Relaxed structures: P4/nmm LaOCl(001) on R-3 Ba2BiSbO6(11-20)

6 cells of LaOCl(001) on 2 of Ba2BiSbO6(11-20), with [100] along [2-201]; the film is strained by +4.2% and −2.2% in the plane and −0.8% along its normal. The learned potential PET-MAD placed the film on the substrate, for up to three pairs of terminations. DFT then relaxed up to 6 Å on each side of the interface, with the rest of the substrate held and the rest of the film rigid, and the same atoms of each slab alone.

The interface (24 Ba, 12 Bi, 36 Cl, 36 La, 108 O and 12 Sb atoms), relaxed in r2SCAN+rVV10:
228
Lattice="-0.1034 8.5416 0 -12.0289 0 0 0 0 51.2" pbc="T T F"
O -11.348 4.296 6.695
O -5.334 4.296 6.695
O -7.792 8.514 6.735
O -1.778 8.514 6.735
Bi -9.514 4.289 7.57
Bi -3.5 4.289 7.57
Ba -6.373 2.16 7.667
Ba -0.358 2.16 7.667
Ba -6.419 6.386 7.744
Ba -0.404 6.386 7.744
O -9.287 2.007 7.876
O -3.272 2.007 7.876
Sb -9.132 0.021 7.963
Sb -3.117 0.021 7.963
O -9.387 6.573 8.027
O -3.373 6.573 8.027
O -11.002 0.048 8.543
O -4.987 0.048 8.543
O -7.334 4.133 9.273
O -1.319 4.133 9.273
O -8.119 0.083 9.631
O -2.105 0.083 9.631
O -10.436 4.222 9.552
O -4.422 4.222 9.552
O -6.091 6.296 10.555
O -0.076 6.296 10.555
Bi -6.057 0.004 10.798
Bi -0.042 0.004 10.798
Ba -9.053 2.303 10.784
Ba -3.039 2.303 10.784
Sb -6.076 4.305 10.752
Sb -0.062 4.305 10.752
Ba -9.137 6.33 10.806
Ba -3.122 6.33 10.806
O -12.019 2.326 11.014
O -6.004 2.326 11.014
O -7.613 4.459 12.03
O -1.599 4.459 12.03
O -10.823 4.488 12.318
O -4.809 4.488 12.318
O -10.382 8.325 12.276
O -4.368 8.325 12.276
O -7.578 8.354 12.563
O -1.563 8.354 12.563
O -9.025 1.977 13.525
O -3.011 1.977 13.525
Sb -9.022 0 13.813
Sb -3.007 0 13.813
Ba -6.05 2.129 13.813
Ba -0.035 2.129 13.813
Bi -9.073 4.271 13.813
Bi -3.059 4.271 13.813
Ba -12.097 6.413 13.813
Ba -6.083 6.413 13.813
O -9.122 6.564 14.101
O -3.107 6.564 14.101
O -10.569 0.188 15.063
O -4.555 0.188 15.063
O -7.323 4.054 15.309
O -1.309 4.054 15.309
O -7.765 0.217 15.351
O -1.75 0.217 15.351
O -10.533 4.083 15.596
O -4.519 4.083 15.596
O -12.084 6.248 16.558
O -6.07 6.248 16.558
Bi -6.014 0 16.846
Bi 0 0 16.846
Ba -9.038 2.142 16.846
Ba -3.024 2.142 16.846
Sb -6.066 4.271 16.846
Sb -0.052 4.271 16.846
Ba -9.108 6.4 16.846
Ba -3.094 6.4 16.846
O -6.063 2.294 17.134
O -0.048 2.294 17.134
O -7.613 4.459 18.096
O -1.599 4.459 18.096
O -10.382 8.325 18.341
O -4.368 8.325 18.341
O -10.823 4.488 18.384
O -4.809 4.488 18.384
O -7.578 8.354 18.629
O -1.563 8.354 18.629
O -9.062 1.936 19.675
O -3.075 1.937 19.661
Bi -3.004 4.275 19.842
Ba -12.071 6.49 19.838
Ba -12.037 1.944 19.866
Ba -6.031 1.984 19.896
Bi -9.031 4.278 19.853
Ba -6.059 6.469 19.877
Sb -9.104 8.497 19.894
Sb -3.097 8.499 19.894
O -9.099 6.497 20.035
O -3.09 6.504 20.058
O -0.971 4.189 21.014
O -4.63 0.022 21.123
O -10.583 0.019 21.164
O -7.099 4.188 21.195
O -1.708 0.107 21.341
O -7.726 0.078 21.376
O -4.068 4.26 22.106
O -10.045 4.277 22.217
O -11.861 6.231 22.526
O -5.809 2.244 22.622
O -11.764 2.278 22.589
O -5.897 6.249 22.568
Sb -11.949 4.253 22.659
Sb -5.895 4.249 22.751
Ba -8.736 2.067 22.869
Ba -2.662 2.134 22.924
Ba -2.693 6.404 22.913
Ba -8.78 6.498 22.858
Bi -11.788 8.534 23.082
Bi -5.586 8.527 23.099
O -1.33 4.25 23.943
O -3.703 8.524 23.927
O -10.034 8.529 24.146
O -6.985 4.241 24.295
Cl -4.471 6.14 25.643
Cl -0.493 1.874 25.668
Cl -4.449 2.328 25.667
Cl -0.561 6.63 25.66
Cl -8.472 2.09 25.868
Cl -8.531 6.397 25.863
La -6.502 4.247 26.905
La -10.548 8.517 26.947
La -2.479 4.248 27.011
La -2.558 8.515 27.01
La -10.504 4.243 27.116
La -6.558 8.522 27.126
O -10.496 2.122 28.221
O -6.459 2.1 28.224
O -2.463 2.112 28.203
O -8.504 4.246 28.247
O -4.483 4.247 28.233
O -0.486 4.247 28.21
O -10.547 6.37 28.22
O -6.51 6.392 28.216
O -2.515 6.38 28.202
O -4.542 8.515 28.218
O -0.543 8.517 28.246
O -8.556 8.516 28.267
La -8.475 2.117 29.429
La -4.461 2.146 29.421
La -0.467 2.078 29.422
La -4.515 6.347 29.419
La -8.525 6.376 29.427
La -0.517 6.415 29.421
Cl -10.508 4.246 30.747
Cl -6.498 4.246 30.747
Cl -2.489 4.246 30.747
Cl -10.559 8.517 30.747
Cl -6.55 8.517 30.747
Cl -2.54 8.517 30.747
Cl -8.476 2.11 32.533
Cl -4.467 2.11 32.533
Cl -0.457 2.11 32.533
Cl -8.528 6.381 32.533
Cl -4.519 6.381 32.533
Cl -0.509 6.381 32.533
La -10.508 4.246 33.857
La -6.498 4.246 33.857
La -2.488 4.246 33.857
La -10.559 8.517 33.857
La -6.55 8.517 33.857
La -2.54 8.517 33.857
O -10.482 2.11 35.05
O -6.472 2.11 35.05
O -2.462 2.11 35.05
O -10.533 6.381 35.05
O -6.524 6.381 35.05
O -2.514 6.381 35.05
O -8.503 4.247 35.063
O -4.493 4.247 35.063
O -0.483 4.247 35.063
O -8.554 8.518 35.063
O -4.545 8.518 35.063
O -0.535 8.518 35.063
La -8.477 2.111 36.255
La -4.467 2.111 36.255
La -0.458 2.111 36.255
La -8.529 6.382 36.255
La -4.519 6.382 36.255
La -0.509 6.382 36.255
Cl -10.508 4.246 37.578
Cl -6.498 4.246 37.578
Cl -2.489 4.246 37.578
Cl -10.559 8.517 37.578
Cl -6.55 8.517 37.578
Cl -2.54 8.517 37.578
Cl -8.476 2.11 39.365
Cl -4.467 2.11 39.365
Cl -0.457 2.11 39.365
Cl -8.528 6.381 39.365
Cl -4.519 6.381 39.365
Cl -0.509 6.381 39.365
La -10.505 4.247 40.708
La -6.495 4.247 40.708
La -2.486 4.247 40.708
La -10.557 8.518 40.708
La -6.547 8.518 40.708
La -2.538 8.518 40.708
O -10.477 2.111 41.892
O -6.467 2.111 41.892
O -2.458 2.111 41.892
O -8.498 4.247 41.909
O -4.488 4.247 41.909
O -0.479 4.247 41.909
O -10.529 6.382 41.892
O -6.519 6.382 41.892
O -2.51 6.382 41.892
O -8.55 8.517 41.909
O -4.54 8.517 41.909
O -0.53 8.517 41.909
La -8.475 2.11 43.098
La -4.466 2.11 43.098
La -0.456 2.11 43.098
La -8.527 6.381 43.098
La -4.517 6.381 43.098
La -0.508 6.381 43.098
Cl -10.507 4.246 44.5
Cl -6.497 4.246 44.5
Cl -2.488 4.246 44.5
Cl -10.559 8.517 44.5
Cl -6.549 8.517 44.5
Cl -2.54 8.517 44.5

The strained slab of P4/nmm LaOCl(001) alone (36 Cl, 36 La and 36 O atoms), relaxed in r2SCAN+rVV10:
108
Lattice="-0.1034 8.5416 0 -12.0289 0 0 0 0 32" pbc="T T F"
Cl -8.475 2.11 6.582
Cl -4.465 2.109 6.582
Cl -0.455 2.109 6.582
Cl -8.526 6.381 6.583
Cl -4.516 6.383 6.582
Cl -0.506 6.38 6.582
La -10.506 4.248 7.967
La -6.496 4.247 7.968
La -2.487 4.25 7.968
La -10.557 8.519 7.967
La -6.548 8.519 7.967
La -2.539 8.52 7.967
O -10.479 2.112 9.161
O -6.47 2.112 9.161
O -2.46 2.112 9.161
O -8.5 4.247 9.172
O -4.49 4.247 9.171
O -0.481 4.247 9.171
O -10.531 6.383 9.161
O -6.521 6.383 9.161
O -2.512 6.382 9.161
O -8.552 8.518 9.171
O -4.542 8.518 9.172
O -0.532 8.518 9.171
La -8.474 2.112 10.365
La -4.464 2.112 10.364
La -0.455 2.113 10.364
La -8.527 6.383 10.365
La -4.517 6.384 10.365
La -0.507 6.384 10.364
Cl -10.506 4.247 11.692
Cl -6.496 4.247 11.692
Cl -2.487 4.247 11.692
Cl -10.558 8.518 11.692
Cl -6.548 8.518 11.692
Cl -2.538 8.518 11.692
Cl -8.475 2.111 13.479
Cl -4.465 2.111 13.479
Cl -0.455 2.111 13.479
Cl -8.526 6.382 13.479
Cl -4.517 6.382 13.479
Cl -0.507 6.382 13.479
La -10.506 4.247 14.803
La -6.496 4.247 14.803
La -2.486 4.247 14.803
La -10.557 8.518 14.803
La -6.548 8.518 14.803
La -2.538 8.518 14.803
O -10.48 2.111 15.995
O -6.47 2.111 15.995
O -2.46 2.111 15.995
O -8.501 4.248 16.008
O -4.491 4.248 16.008
O -0.481 4.248 16.008
O -10.531 6.382 15.995
O -6.522 6.382 15.995
O -2.512 6.382 15.995
O -8.553 8.519 16.008
O -4.543 8.519 16.008
O -0.533 8.519 16.008
La -8.475 2.112 17.2
La -4.465 2.112 17.2
La -0.456 2.112 17.2
La -8.527 6.383 17.2
La -4.517 6.383 17.2
La -0.507 6.383 17.2
Cl -10.506 4.247 18.523
Cl -6.496 4.247 18.523
Cl -2.487 4.247 18.523
Cl -10.558 8.518 18.523
Cl -6.548 8.518 18.523
Cl -2.538 8.518 18.523
Cl -8.475 2.111 20.31
Cl -4.465 2.111 20.31
Cl -0.455 2.111 20.31
Cl -8.526 6.382 20.31
Cl -4.517 6.382 20.31
Cl -0.507 6.382 20.31
La -10.503 4.248 21.653
La -6.494 4.248 21.653
La -2.484 4.248 21.653
La -10.555 8.519 21.653
La -6.545 8.519 21.653
La -2.536 8.519 21.653
O -10.475 2.112 22.837
O -6.465 2.112 22.837
O -2.456 2.112 22.837
O -10.527 6.383 22.837
O -6.517 6.383 22.837
O -2.508 6.383 22.837
O -8.496 4.247 22.854
O -4.486 4.247 22.854
O -0.477 4.247 22.854
O -8.548 8.518 22.854
O -4.538 8.518 22.854
O -0.528 8.518 22.854
La -8.473 2.111 24.043
La -4.464 2.111 24.043
La -0.454 2.111 24.043
La -8.525 6.382 24.043
La -4.515 6.382 24.043
La -0.506 6.382 24.043
Cl -10.505 4.247 25.445
Cl -6.496 4.247 25.445
Cl -2.486 4.247 25.445
Cl -10.557 8.518 25.445
Cl -6.547 8.518 25.445
Cl -2.538 8.518 25.445
